Relaxed surfaces of KCaCl3 (Pm-3m)

Miller indices refer to the conventional cell with roughly a = 5.3 Å. A slab's termination, or an adsorbate's site, needn't be the most stable one. Unless it was free, the lattice is the bulk crystal's, which may come from another functional.

A (100) slab (3 Ca, 9 Cl and 3 K atoms), relaxed in r2SCAN+rVV10 with the first 5 atoms held:
15
Lattice="5.3147 0 0 0 5.3147 0 0 0 28.8467" pbc="T T F"
K 0 0 13.095
Cl 2.657 2.657 13.095
Cl 2.657 0 15.752
Cl 0 2.657 15.752
Ca 2.657 2.657 15.752
Cl 2.657 2.657 7.769
K 0 0 8.405
Ca 2.657 2.657 10.391
Cl 2.657 0 10.526
Cl 0 2.657 10.526
Cl 2.657 2.657 18.424
K 0 0 18.556
Ca 2.657 2.657 21.026
Cl 2.657 0 21.061
Cl 0 2.657 21.061

A (110) slab (4 Ca, 12 Cl and 4 K atoms), relaxed in r2SCAN+rVV10 with the first 8 atoms held:
20
Lattice="5.3147 0 0 0 7.5161 0 0 0 30.5921" pbc="T T F"
K 0 0 13.417
Cl 0 3.758 13.417
Ca 2.657 3.758 13.417
Cl 2.657 1.879 15.296
Cl 2.657 5.637 15.296
Cl 0 0 17.175
Ca 2.657 0 17.175
K 0 3.758 17.175
Cl 2.657 2.487 8.581
Cl 0 7.132 9.517
Ca 2.657 0.139 9.694
K 0 3.739 9.895
Cl 2.657 5.286 11.178
Cl 2.657 1.357 12.031
Cl 2.657 5.115 18.561
Cl 2.657 1.528 19.414
K 0 7.497 20.697
Ca 2.657 3.897 20.898
Cl 0 3.373 21.075
Cl 2.657 6.245 22.012

A (100) slab (6 Ca, 18 Cl and 6 K atoms), relaxed in r2SCAN+rVV10 with the first 14 atoms held:
30
Lattice="5.3147 0 0 0 10.6293 0 0 0 31.504" pbc="T T F"
K 0 0 13.095
Cl 2.657 2.657 13.095
K 0 5.315 13.095
Cl 2.657 7.972 13.095
Cl 2.657 0 15.752
Cl 0 2.657 15.752
Ca 2.657 2.657 15.752
Cl 2.657 5.315 15.752
Cl 0 7.972 15.752
Ca 2.657 7.972 15.752
K 0 0 18.409
Cl 2.657 2.657 18.409
K 0 5.315 18.409
Cl 2.657 7.972 18.409
Cl 2.657 8.655 7.822
K 0 10.101 8.444
Cl 0 2.428 9.832
Ca 2.657 7.918 10.374
Ca 2.657 2.656 10.466
Cl 2.657 0.032 10.719
Cl 2.657 5.255 10.687
Cl 0 8.05 10.735
Cl 0 2.736 20.769
Cl 2.657 5.347 20.785
Cl 2.657 10.569 20.817
Ca 2.657 7.971 21.038
Ca 2.657 2.603 21.13
Cl 0 7.742 21.672
K 0 4.786 23.06
Cl 2.657 3.341 23.682

A (210) slab (6 Ca, 18 Cl and 6 K atoms), relaxed in r2SCAN+rVV10 with the first 10 atoms held:
30
Lattice="5.3147 0 0 0 11.8839 0 0 0 28.6323" pbc="T T F"
Cl 0 1.188 12.534
Ca 2.657 1.188 12.534
Cl 2.657 7.13 12.534
K 0 4.754 13.722
Cl 2.657 10.696 13.722
Cl 2.657 2.377 14.91
Cl 0 8.319 14.91
Ca 2.657 8.319 14.91
K 0 0 16.099
Cl 2.657 5.942 16.099
Cl 0 10.992 7.372
Ca 2.657 10.774 7.975
Cl 2.657 4.105 8.147
Cl 2.657 8.622 9.395
K 0 2.835 9.47
Cl 2.657 0.669 9.838
Ca 2.657 5.891 10.047
Cl 0 5.963 10.424
K 0 8.921 11.714
Cl 2.657 3.765 11.754
Cl 2.657 10.007 17.039
Cl 0 3.517 17.211
Ca 2.657 3.566 17.31
Cl 2.657 1.18 18.673
K 0 6.643 18.938
Ca 2.657 10.496 19.603
Cl 2.657 4.433 19.838
K 0 2.39 20.077
Cl 2.657 7.983 20.149
Cl 0 11.056 20.162

A (310) slab (14 Ca, 42 Cl and 14 K atoms), relaxed in r2SCAN+rVV10 with the first 26 atoms held:
70
Lattice="10.6293 0 0 0 16.8064 0 0 0 27.3245" pbc="T T F"
K 0 1.681 11.982
K 5.315 1.681 11.982
Cl 0 10.084 11.982
Ca 2.657 10.084 11.982
Cl 5.315 10.084 11.982
Ca 7.972 10.084 11.982
Cl 2.657 7.563 12.822
Cl 7.972 7.563 12.822
Cl 2.657 15.966 12.822
Cl 7.972 15.966 12.822
Cl 0 5.042 13.662
Ca 2.657 5.042 13.662
Cl 5.315 5.042 13.662
Ca 7.972 5.042 13.662
K 0 13.445 13.662
K 5.315 13.445 13.662
Cl 2.657 2.521 14.503
Cl 7.972 2.521 14.503
Cl 2.657 10.924 14.503
Cl 7.972 10.924 14.503
Cl 0 0 15.343
Ca 2.657 0 15.343
Cl 5.315 0 15.343
Ca 7.972 0 15.343
K 0 8.403 15.343
K 5.315 8.403 15.343
Cl 2.657 13.595 8.051
Cl 5.422 3.674 8.42
Cl 10.522 3.674 8.42
Cl 2.657 6.179 8.628
Ca 7.972 3.103 8.716
Ca 2.657 3.583 8.744
Cl 7.972 0.521 8.936
Cl 2.657 0.91 9.303
K 0.428 11.892 9.31
K 4.887 11.892 9.31
Cl 2.657 9.658 9.392
Cl 7.972 8.856 9.551
Ca 2.657 15.175 10.157
K 0.213 7.281 10.253
K 5.102 7.281 10.253
Ca 7.972 15.106 10.36
Cl 7.972 12.439 10.538
Cl 5.338 14.925 10.549
Cl 10.606 14.925 10.549
Cl 7.972 3.642 11.253
Cl 2.657 3.715 11.348
Cl 2.657 12.742 11.569
Cl 7.972 14.148 15.756
Cl 7.972 6.368 15.977
Cl 2.657 6.442 16.071
Cl 0.024 11.966 16.776
Cl 5.291 11.966 16.776
Cl 2.657 14.451 16.786
Ca 2.657 11.784 16.964
K 5.527 2.803 17.072
K 10.417 2.803 17.072
Ca 7.972 11.716 17.168
Cl 2.657 1.228 17.773
Cl 7.972 0.426 17.933
Cl 7.972 9.174 18.022
K 5.743 14.999 18.015
K 10.201 14.999 18.015
Cl 2.657 9.563 18.389
Ca 7.972 6.501 18.58
Ca 2.657 6.981 18.609
Cl 7.972 3.904 18.696
Cl 0.107 6.41 18.905
Cl 5.208 6.41 18.905
Cl 7.972 13.295 19.274

A (211) slab (6 Ca, 18 Cl and 6 K atoms), relaxed in r2SCAN+rVV10 with the first 12 atoms held:
30
Lattice="7.5161 0 0 0 9.2053 0 0 0 28.5782" pbc="T T F"
Cl 1.879 3.068 12.119
Cl 5.637 3.068 12.119
Ca 0 1.534 13.204
K 0 6.137 13.204
Cl 3.758 6.137 13.204
Cl 1.879 0 14.289
Cl 5.637 0 14.289
Cl 0 3.068 15.374
K 3.758 3.068 15.374
Ca 3.758 7.671 15.374
Cl 1.879 6.137 16.459
Cl 5.637 6.137 16.459
Cl 7.336 0.194 7.27
Ca 0.245 7.586 8.956
K 6.912 2.551 9.112
Cl 3.78 2.653 9.105
Cl 2.63 6.875 9.823
Cl 6.292 5.607 9.898
Ca 3.821 4.627 10.848
Cl 7.206 9.079 11.073
K 3.774 0.403 11.379
K 0.016 8.802 17.199
Cl 3.448 0.126 17.506
Ca 0.063 4.578 17.73
Cl 2.534 3.598 18.68
Cl 6.388 2.33 18.755
Cl 0.022 6.552 19.474
K 3.154 6.655 19.466
Ca 4.003 1.619 19.622
Cl 3.578 9.011 21.308
